Relaxed structures from a DFT study of the gas-phase abstraction Ru(EtCp)(dmpd) + H → Ru(cyclo[C(CH2CH2)CHCHCHCH])(dmpd) + H2; dmpd: 2,4-dimethylpentadienyl

They can include metastable forms and fragments. Learned potentials proposed many of the starting structures.

The reactants' complex (14 C, 21 H and 1 Ru atoms, doublet), relaxed in ωB97X-D3(BJ):
36
pbc="F F F"
Ru -0.281 0.633 -0.08
C 2.986 -1.729 -1.473
H 3.417 -2.731 -1.381
H 3.684 -0.9 -1.603
C 1.656 -1.554 -1.455
C 0.717 -2.732 -1.348
H 1.262 -3.687 -1.339
H 0.104 -2.659 -0.436
H 0.015 -2.741 -2.199
C 0.975 -0.239 -1.598
H 0.21 -0.242 -2.391
C 1.466 1.052 -1.228
C 0.522 2.105 -1.424
H 0.771 3.094 -1.024
H -0.067 2.13 -2.345
C 2.768 1.304 -0.507
H 2.699 2.23 0.082
H 3.046 0.475 0.158
H 3.58 1.436 -1.242
C -3.896 -0.281 0.661
H -3.53 -0.148 -0.369
H -4.978 -0.078 0.677
H -3.755 -1.339 0.937
C -3.153 0.651 1.614
H -3.532 0.51 2.642
H -3.359 1.7 1.349
C -1.66 0.454 1.64
C -0.959 -0.787 1.532
H -1.407 -1.761 1.342
C 0.432 -0.526 1.718
H 1.231 -1.265 1.658
C 0.599 0.866 1.984
H 1.542 1.373 2.185
C -0.686 1.477 1.927
H -0.908 2.53 2.1
H -1.511 1.38 -0.766
